Relaxed structures from a DFT study of SiH(NMe2)3 adsorbed on Ru(0001), with a full layer of H in fcc hollows

They can include metastable forms and reference structures, such as a clean host or a free molecule. Learned potentials proposed many of the starting structures, and made any amorphous part.

A slab (C6H35N3Ru64Si), relaxed in r2SCAN+rVV10 with the first 32 atoms held:
109
Lattice="10.788 0 0 -5.394 9.3427 0 0 0 28" pbc="T T F"
Ru 0 1.557 5
Ru 2.697 1.557 5
Ru 5.394 1.557 5
Ru 8.091 1.557 5
Ru -1.349 3.893 5
Ru 1.349 3.893 5
Ru 4.045 3.893 5
Ru 6.743 3.893 5
Ru -2.697 6.229 5
Ru 0 6.229 5
Ru 2.697 6.229 5
Ru 5.394 6.229 5
Ru -4.045 8.564 5
Ru -1.349 8.564 5
Ru 1.349 8.564 5
Ru 4.045 8.564 5
Ru 1.349 0.779 7.126
Ru 4.045 0.779 7.126
Ru 6.743 0.779 7.126
Ru 9.44 0.779 7.126
Ru 0 3.114 7.126
Ru 2.697 3.114 7.126
Ru 5.394 3.114 7.126
Ru 8.091 3.114 7.126
Ru -1.349 5.45 7.126
Ru 1.349 5.45 7.126
Ru 4.045 5.45 7.126
Ru 6.743 5.45 7.126
Ru -2.697 7.786 7.126
Ru 0 7.786 7.126
Ru 2.697 7.786 7.126
Ru 5.394 7.786 7.126
Ru 0.006 1.553 9.235
Ru 2.7 1.554 9.236
Ru 5.399 1.556 9.23
Ru 8.096 1.556 9.229
Ru -1.345 3.889 9.229
Ru 1.354 3.891 9.233
Ru 4.052 3.889 9.228
Ru 6.747 3.89 9.236
Ru -2.693 6.225 9.228
Ru 0.005 6.225 9.232
Ru 2.702 6.225 9.232
Ru 5.4 6.226 9.228
Ru -4.041 8.564 9.238
Ru -1.343 8.561 9.233
Ru 1.354 8.562 9.233
Ru 4.05 8.561 9.233
Ru 1.355 0.777 11.345
Ru 4.055 0.775 11.335
Ru 6.75 0.776 11.336
Ru 9.445 0.776 11.338
Ru 0.008 3.108 11.334
Ru 2.707 3.11 11.338
Ru 5.4 3.109 11.339
Ru 8.101 3.107 11.337
Ru -1.344 5.446 11.334
Ru 1.357 5.447 11.336
Ru 4.054 5.446 11.336
Ru 6.75 5.447 11.337
Ru -2.688 7.778 11.337
Ru 0.009 7.78 11.338
Ru 2.704 7.78 11.339
Ru 5.401 7.778 11.336
H -1.328 2.319 12.377
H 4.042 2.326 12.381
H 6.753 2.332 12.375
H 1.364 2.405 12.356
H -2.69 4.664 12.371
H 0.001 4.663 12.356
H 2.715 4.663 12.368
H 5.406 4.665 12.374
H -4.034 7.013 12.379
H -1.337 7 12.377
H 1.358 7.006 12.377
H 4.054 6.997 12.375
H -2.65 9.308 12.352
H 0.014 9.336 12.372
H 2.708 9.339 12.374
H 5.353 9.313 12.352
H 1.339 0.819 13.951
H 1.063 4.926 14.403
H 3.494 0.252 14.55
H -1.179 4.118 14.458
H 5.525 8.298 14.556
H 2.37 3.99 15.144
H 9.241 2.54 15.173
C 1.323 4.271 15.246
H 4.641 1.386 15.274
Si 1.082 1.485 15.261
N 0.476 3.094 15.263
C -0.934 3.435 15.281
H 3.908 8.358 15.269
C 3.76 0.761 15.477
C 4.978 8.5 15.479
N -0.15 0.503 15.943
N 2.652 1.564 15.952
H -1.211 3.938 16.219
H 1.205 4.862 16.166
H 5.275 7.746 16.222
H -1.339 9.34 16.211
H 8.89 0.744 17.098
H 3.781 2.924 17.102
C 9.982 0.811 17.195
C 2.931 2.235 17.202
H -0.561 1.824 17.518
H 2.067 2.817 17.526
H 10.285 0.117 17.992
H 3.178 1.521 17.999

A slab (C6H35N3Ru64Si), relaxed in r2SCAN+rVV10 with the first 32 atoms held:
109
Lattice="10.788 0 0 -5.394 9.3427 0 0 0 28" pbc="T T F"
Ru 0 1.557 5
Ru 2.697 1.557 5
Ru 5.394 1.557 5
Ru 8.091 1.557 5
Ru -1.349 3.893 5
Ru 1.349 3.893 5
Ru 4.045 3.893 5
Ru 6.743 3.893 5
Ru -2.697 6.229 5
Ru 0 6.229 5
Ru 2.697 6.229 5
Ru 5.394 6.229 5
Ru -4.045 8.564 5
Ru -1.349 8.564 5
Ru 1.349 8.564 5
Ru 4.045 8.564 5
Ru 1.349 0.779 7.126
Ru 4.045 0.779 7.126
Ru 6.743 0.779 7.126
Ru 9.44 0.779 7.126
Ru 0 3.114 7.126
Ru 2.697 3.114 7.126
Ru 5.394 3.114 7.126
Ru 8.091 3.114 7.126
Ru -1.349 5.45 7.126
Ru 1.349 5.45 7.126
Ru 4.045 5.45 7.126
Ru 6.743 5.45 7.126
Ru -2.697 7.786 7.126
Ru 0 7.786 7.126
Ru 2.697 7.786 7.126
Ru 5.394 7.786 7.126
Ru 0.01 1.552 9.245
Ru 2.697 1.551 9.247
Ru 5.396 1.556 9.227
Ru 8.098 1.557 9.224
Ru -1.344 3.888 9.226
Ru 1.354 3.889 9.231
Ru 4.052 3.888 9.224
Ru 6.747 3.89 9.238
Ru -2.695 6.227 9.224
Ru 0.005 6.225 9.229
Ru 2.703 6.225 9.229
Ru 5.401 6.226 9.226
Ru -4.041 8.568 9.247
Ru -1.345 8.562 9.232
Ru 1.354 8.562 9.229
Ru 4.052 8.562 9.231
Ru 4.061 0.775 11.33
Ru 6.749 0.777 11.33
Ru 9.439 0.776 11.335
Ru 0.003 3.116 11.332
Ru 2.711 3.118 11.336
Ru 5.399 3.111 11.336
Ru 8.101 3.108 11.336
Ru -1.345 5.445 11.33
Ru 4.053 5.445 11.333
Ru 6.75 5.447 11.335
Ru 1.357 5.45 11.333
Ru -2.686 7.774 11.334
Ru 0.011 7.779 11.333
Ru 2.701 7.78 11.333
Ru 5.398 7.772 11.332
Ru 1.356 0.774 11.421
H 1.368 2.458 12.348
H -2.591 9.272 12.348
H 5.29 9.28 12.348
H 8.094 0 12.367
H -1.327 2.316 12.382
H 4.032 2.326 12.38
H 6.752 2.333 12.373
H -2.687 4.661 12.373
H -0.001 4.681 12.357
H 2.714 4.668 12.371
H 5.407 4.667 12.374
H -4.031 7.024 12.38
H -1.337 6.995 12.369
H 1.358 7.002 12.376
H 4.048 6.986 12.361
H 0.028 9.336 12.361
H 1.351 0.776 13.522
H 4.047 0.799 14.466
H -0.018 3.101 14.466
H 1.373 4.189 14.492
H 5.416 7.777 14.468
H -1.108 8.392 14.49
H 3.779 8.442 14.493
Si 1.351 0.779 15.076
C 0.794 3.477 15.093
C 4.685 8.294 15.095
C -1.43 9.251 15.092
N 10.613 0.211 15.577
N 1.622 2.387 15.573
N -2.787 9.085 15.577
H 8.786 1.256 15.77
H 3.441 3.447 15.755
H -2.785 6.98 15.762
H 4.667 0.016 15.93
H 0.348 4.026 15.933
H 4.43 7.632 15.934
C 9.663 0.969 16.365
C 2.756 2.833 16.355
C -2.97 7.882 16.361
H 3.306 1.979 16.747
H -0.658 1.871 16.757
H -3.983 7.837 16.757
H 9.308 0.371 17.214
H 2.42 3.442 17.203
H -2.271 7.868 17.208

A slab (C6H35N3Ru64Si), relaxed in r2SCAN+rVV10 with the first 32 atoms held:
109
Lattice="10.788 0 0 -5.394 9.3427 0 0 0 28" pbc="T T F"
Ru 0 1.557 5
Ru 2.697 1.557 5
Ru 5.394 1.557 5
Ru 8.091 1.557 5
Ru -1.349 3.893 5
Ru 1.349 3.893 5
Ru 4.045 3.893 5
Ru 6.743 3.893 5
Ru -2.697 6.229 5
Ru 0 6.229 5
Ru 2.697 6.229 5
Ru 5.394 6.229 5
Ru -4.045 8.564 5
Ru -1.349 8.564 5
Ru 1.349 8.564 5
Ru 4.045 8.564 5
Ru 1.349 0.779 7.126
Ru 4.045 0.779 7.126
Ru 6.743 0.779 7.126
Ru 9.44 0.779 7.126
Ru 0 3.114 7.126
Ru 2.697 3.114 7.126
Ru 5.394 3.114 7.126
Ru 8.091 3.114 7.126
Ru -1.349 5.45 7.126
Ru 1.349 5.45 7.126
Ru 4.045 5.45 7.126
Ru 6.743 5.45 7.126
Ru -2.697 7.786 7.126
Ru 0 7.786 7.126
Ru 2.697 7.786 7.126
Ru 5.394 7.786 7.126
Ru 0.007 1.554 9.237
Ru 2.7 1.554 9.236
Ru 5.399 1.556 9.229
Ru 8.096 1.556 9.23
Ru -1.345 3.89 9.229
Ru 1.353 3.891 9.232
Ru 4.052 3.889 9.229
Ru 6.747 3.89 9.233
Ru -2.693 6.225 9.229
Ru 0.004 6.225 9.232
Ru 2.702 6.226 9.233
Ru 5.4 6.225 9.229
Ru -4.041 8.564 9.238
Ru -1.343 8.561 9.232
Ru 1.354 8.562 9.233
Ru 4.05 8.561 9.232
Ru 1.357 0.775 11.345
Ru 4.054 0.773 11.335
Ru 6.75 0.775 11.335
Ru 9.446 0.773 11.338
Ru 0.008 3.112 11.337
Ru 2.705 3.111 11.335
Ru 5.399 3.109 11.338
Ru 8.099 3.111 11.337
Ru -1.341 5.446 11.337
Ru 1.356 5.446 11.338
Ru 4.054 5.447 11.336
Ru 6.75 5.445 11.337
Ru -2.687 7.781 11.336
Ru 0.008 7.782 11.338
Ru 2.704 7.781 11.338
Ru 5.399 7.78 11.338
H -1.337 2.329 12.367
H 4.036 2.322 12.373
H 6.758 2.333 12.37
H 1.357 2.391 12.359
H -2.689 4.665 12.376
H 0.008 4.667 12.376
H 2.705 4.669 12.366
H 5.409 4.667 12.371
H -4.037 7.005 12.365
H -1.337 6.998 12.376
H 1.358 7.001 12.375
H 4.057 6.998 12.376
H -2.637 9.307 12.36
H 0.012 9.337 12.371
H 2.705 9.34 12.375
H 5.363 9.312 12.366
H 1.454 0.825 13.987
H 5.391 1.976 14.415
H 4.092 3.967 14.43
H -0.613 1.612 14.589
H -4.054 7.955 14.579
H 4.786 0.501 15.187
H 2.499 3.996 15.203
Si 2.053 1.209 15.296
C 4.827 1.587 15.273
N 3.491 2.149 15.306
H -0.877 3.216 15.287
C 3.51 3.598 15.285
H -2.705 7.053 15.281
C -0.534 2.195 15.508
C -3.492 7.788 15.499
N 0.831 2.194 15.99
N -2.925 9.032 15.976
H 5.391 1.847 16.18
H 9.561 1.764 16.245
H 3.975 4.004 16.196
H -4.172 7.339 16.237
H 0.715 3.961 17.137
H -1.36 8.196 17.117
C 0.995 2.903 17.24
C -2.206 8.89 17.223
H 3.584 0.51 17.548
H 2.035 2.864 17.568
H 0.369 2.473 18.035
H -2.853 8.5 18.022

A slab (C6H35N3Ru64Si), relaxed in r2SCAN+rVV10 with the first 32 atoms held:
109
Lattice="10.788 0 0 -5.394 9.3427 0 0 0 28" pbc="T T F"
Ru 0 1.557 5
Ru 2.697 1.557 5
Ru 5.394 1.557 5
Ru 8.091 1.557 5
Ru -1.349 3.893 5
Ru 1.349 3.893 5
Ru 4.045 3.893 5
Ru 6.743 3.893 5
Ru -2.697 6.229 5
Ru 0 6.229 5
Ru 2.697 6.229 5
Ru 5.394 6.229 5
Ru -4.045 8.564 5
Ru -1.349 8.564 5
Ru 1.349 8.564 5
Ru 4.045 8.564 5
Ru 1.349 0.779 7.126
Ru 4.045 0.779 7.126
Ru 6.743 0.779 7.126
Ru 9.44 0.779 7.126
Ru 0 3.114 7.126
Ru 2.697 3.114 7.126
Ru 5.394 3.114 7.126
Ru 8.091 3.114 7.126
Ru -1.349 5.45 7.126
Ru 1.349 5.45 7.126
Ru 4.045 5.45 7.126
Ru 6.743 5.45 7.126
Ru -2.697 7.786 7.126
Ru 0 7.786 7.126
Ru 2.697 7.786 7.126
Ru 5.394 7.786 7.126
Ru 0.009 1.552 9.245
Ru 2.697 1.552 9.248
Ru 5.397 1.556 9.224
Ru 8.097 1.556 9.227
Ru -1.345 3.888 9.225
Ru 1.354 3.889 9.231
Ru 4.051 3.888 9.227
Ru 6.747 3.891 9.236
Ru -2.695 6.227 9.227
Ru 0.005 6.225 9.229
Ru 2.703 6.226 9.229
Ru 5.401 6.226 9.224
Ru -4.04 8.567 9.247
Ru -1.344 8.562 9.232
Ru 1.354 8.562 9.229
Ru 4.051 8.562 9.231
Ru 4.061 0.774 11.336
Ru 6.748 0.778 11.33
Ru 9.44 0.774 11.33
Ru 0.003 3.117 11.337
Ru 2.71 3.118 11.331
Ru 5.401 3.109 11.335
Ru 8.101 3.11 11.336
Ru -1.344 5.445 11.33
Ru 1.356 5.449 11.334
Ru 4.053 5.446 11.333
Ru 6.748 5.447 11.336
Ru -2.685 7.775 11.329
Ru 0.01 7.781 11.335
Ru 2.702 7.779 11.334
Ru 5.397 7.773 11.337
Ru 1.356 0.775 11.414
H 1.351 2.446 12.347
H -2.592 9.292 12.347
H 5.307 9.271 12.348
H -1.318 2.334 12.376
H 4.043 2.311 12.375
H 6.757 2.333 12.374
H -2.691 4.666 12.374
H 0.006 4.668 12.372
H 2.712 4.685 12.363
H 5.404 4.662 12.374
H -4.05 7.022 12.374
H -1.322 6.989 12.363
H 1.358 7.002 12.375
H 4.055 6.999 12.376
H 0.013 9.335 12.374
H 2.686 9.332 12.358
H 1.352 0.778 13.565
H 8.78 1.311 14.48
H 1.751 3.434 14.5
H 3.517 3.376 14.52
H -2.875 6.933 14.508
H -1.954 8.442 14.51
H 4.23 9.101 14.519
C 9.374 0.64 15.114
Si 1.334 0.773 15.114
C 2.617 3.208 15.126
C -2.585 7.795 15.123
N -0.214 1.288 15.607
N 2.552 1.849 15.627
N -3.743 8.518 15.613
H -0.974 3.256 15.745
H 5.729 6.877 15.816
H 8.737 0.315 15.948
H 4.627 1.524 15.86
H 2.631 3.929 15.955
H -1.977 7.422 15.958
C 3.693 1.483 16.438
C -0.485 2.491 16.365
C 6.153 7.701 16.407
H 3.571 0.475 16.831
H 0.44 2.905 16.763
H 5.336 8.303 16.801
H -1.153 2.27 17.208
H 3.798 2.171 17.287
H -4.097 7.258 17.255

A slab (C6H35N3Ru64Si), relaxed in rev-vdW-DF2 with the first 32 atoms held:
109
Lattice="10.8452 0 0 -5.4226 9.3922 0 0 0 28.1484" pbc="T T F"
Ru 0 1.565 5.027
Ru 2.711 1.565 5.027
Ru 5.423 1.565 5.027
Ru 8.134 1.565 5.027
Ru -1.356 3.914 5.027
Ru 1.356 3.914 5.027
Ru 4.066 3.914 5.027
Ru 6.779 3.914 5.027
Ru -2.711 6.262 5.027
Ru 0 6.262 5.027
Ru 2.711 6.262 5.027
Ru 5.423 6.262 5.027
Ru -4.066 8.609 5.027
Ru -1.356 8.609 5.027
Ru 1.356 8.609 5.027
Ru 4.066 8.609 5.027
Ru 1.356 0.783 7.164
Ru 4.066 0.783 7.164
Ru 6.779 0.783 7.164
Ru 9.49 0.783 7.164
Ru 0 3.131 7.164
Ru 2.711 3.131 7.164
Ru 5.423 3.131 7.164
Ru 8.134 3.131 7.164
Ru -1.356 5.479 7.164
Ru 1.356 5.479 7.164
Ru 4.066 5.479 7.164
Ru 6.779 5.479 7.164
Ru -2.711 7.827 7.164
Ru 0 7.827 7.164
Ru 2.711 7.827 7.164
Ru 5.423 7.827 7.164
Ru 0.006 1.562 9.28
Ru 2.715 1.562 9.282
Ru 5.428 1.564 9.28
Ru 8.139 1.564 9.278
Ru -1.352 3.911 9.278
Ru 1.361 3.912 9.281
Ru 4.074 3.911 9.277
Ru 6.783 3.911 9.284
Ru -2.707 6.259 9.278
Ru 0.005 6.259 9.281
Ru 2.717 6.259 9.281
Ru 5.428 6.259 9.277
Ru -4.062 8.609 9.284
Ru -1.351 8.607 9.281
Ru 1.361 8.607 9.281
Ru 4.071 8.607 9.281
Ru 1.362 0.781 11.397
Ru 4.074 0.78 11.395
Ru 6.785 0.78 11.396
Ru 9.495 0.781 11.395
Ru 0.007 3.126 11.391
Ru 2.721 3.128 11.395
Ru 5.428 3.127 11.398
Ru 8.143 3.125 11.396
Ru -1.351 5.475 11.394
Ru 1.363 5.476 11.396
Ru 4.075 5.475 11.395
Ru 6.785 5.476 11.397
Ru -2.704 7.822 11.397
Ru 0.007 7.823 11.397
Ru 2.718 7.823 11.398
Ru 5.429 7.821 11.395
H -1.337 2.336 12.445
H 4.066 2.34 12.447
H 6.788 2.344 12.444
H 1.368 2.398 12.423
H -2.705 4.69 12.44
H 0.006 4.687 12.428
H 2.727 4.687 12.438
H 5.433 4.691 12.443
H -4.058 7.048 12.446
H -1.346 7.038 12.444
H 1.365 7.043 12.444
H 4.077 7.037 12.443
H -2.679 9.371 12.429
H 0.01 9.388 12.442
H 2.723 9.389 12.444
H 5.4 9.371 12.424
H 1.264 0.93 14.147
H 1.167 5.057 14.521
H -1.132 4.343 14.563
H 3.422 0.365 14.729
H 5.347 8.541 14.739
H -1.574 2.786 15.314
H 2.421 4.081 15.333
Si 1.019 1.628 15.447
N 0.476 3.271 15.428
C -0.924 3.666 15.412
C 1.376 4.413 15.397
H 4.593 1.446 15.525
H 3.739 8.667 15.495
C 3.685 0.833 15.688
C 4.827 8.761 15.682
N -0.26 0.702 16.151
N 2.587 1.647 16.176
H -1.2 4.207 16.34
H 1.26 5.042 16.302
H 3.952 0.026 16.4
H 5.107 7.981 16.418
H 8.858 1.01 17.339
C 9.963 1.043 17.416
H 3.74 2.94 17.396
C 2.856 2.276 17.454
H -0.596 2.057 17.728
H 1.998 2.886 17.773
H 10.258 0.34 18.22
H 3.057 1.527 18.246

A slab (C6H35N3Ru64Si), relaxed in vdW-DF2 with the first 32 atoms held:
109
Lattice="11.1785 0 0 -5.5893 9.6809 0 0 0 29.0136" pbc="T T F"
Ru 0 1.613 5.181
Ru 2.795 1.613 5.181
Ru 5.589 1.613 5.181
Ru 8.384 1.613 5.181
Ru -1.398 4.034 5.181
Ru 1.398 4.034 5.181
Ru 4.191 4.034 5.181
Ru 6.987 4.034 5.181
Ru -2.795 6.455 5.181
Ru 0 6.455 5.181
Ru 2.795 6.455 5.181
Ru 5.589 6.455 5.181
Ru -4.191 8.874 5.181
Ru -1.398 8.874 5.181
Ru 1.398 8.874 5.181
Ru 4.191 8.874 5.181
Ru 1.398 0.807 7.384
Ru 4.191 0.807 7.384
Ru 6.987 0.807 7.384
Ru 9.782 0.807 7.384
Ru 0 3.227 7.384
Ru 2.795 3.227 7.384
Ru 5.589 3.227 7.384
Ru 8.384 3.227 7.384
Ru -1.398 5.647 7.384
Ru 1.398 5.647 7.384
Ru 4.191 5.647 7.384
Ru 6.987 5.647 7.384
Ru -2.795 8.068 7.384
Ru 0 8.068 7.384
Ru 2.795 8.068 7.384
Ru 5.589 8.068 7.384
Ru 0.005 1.61 9.565
Ru 2.8 1.611 9.567
Ru 5.594 1.611 9.565
Ru 8.388 1.611 9.564
Ru -1.393 4.031 9.563
Ru 1.403 4.032 9.566
Ru 4.199 4.031 9.563
Ru 6.992 4.031 9.569
Ru -2.79 6.451 9.564
Ru 0.005 6.451 9.566
Ru 2.8 6.451 9.567
Ru 5.595 6.45 9.563
Ru -4.186 8.871 9.567
Ru -1.392 8.871 9.567
Ru 1.403 8.871 9.567
Ru 4.196 8.87 9.566
Ru 1.404 0.804 11.74
Ru 4.198 0.804 11.747
Ru 6.993 0.805 11.748
Ru 9.784 0.805 11.745
Ru 0.005 3.223 11.74
Ru 2.803 3.225 11.747
Ru 5.593 3.223 11.749
Ru 8.393 3.221 11.747
Ru -1.393 5.644 11.745
Ru 1.404 5.645 11.747
Ru 4.198 5.644 11.748
Ru 6.993 5.646 11.748
Ru -2.789 8.063 11.748
Ru 0.007 8.063 11.748
Ru 2.8 8.063 11.749
Ru 5.595 8.061 11.745
H 1.407 2.457 12.749
H 5.567 9.662 12.748
H -1.383 2.409 12.772
H 4.19 2.414 12.777
H 6.993 2.418 12.772
H -2.79 4.837 12.769
H 0.002 4.835 12.759
H 2.801 4.834 12.773
H 5.597 4.837 12.771
H -4.186 7.265 12.775
H -1.391 7.257 12.773
H 1.403 7.258 12.774
H 4.199 7.257 12.772
H -2.771 9.666 12.761
H 0.006 9.678 12.772
H 2.803 9.679 12.774
H 1.175 0.981 14.666
H -1.599 4.019 15.073
H 0.593 5.034 15.094
H 3.422 0.636 15.229
H 5.622 8.68 15.189
H 9.311 2.443 15.834
C -1.335 3.389 15.931
H 1.949 4.227 15.898
H 4.025 8.614 15.948
Si 0.861 1.589 15.974
N 0.12 3.162 15.987
C 0.88 4.425 15.961
H 4.45 1.813 16.062
C 5.091 8.806 16.133
C 3.628 1.094 16.197
N 10.882 0.482 16.661
N 2.428 1.767 16.714
H -1.691 3.899 16.839
H 5.451 8.039 16.834
H 3.982 0.309 16.88
H 0.686 5.021 16.864
H 9.13 0.562 17.861
C 10.216 0.702 17.95
C 2.636 2.385 18.029
H 3.428 3.146 17.985
H -0.782 1.717 18.307
H 1.721 2.872 18.372
H 10.577 -0.001 18.716
H 2.933 1.642 18.783
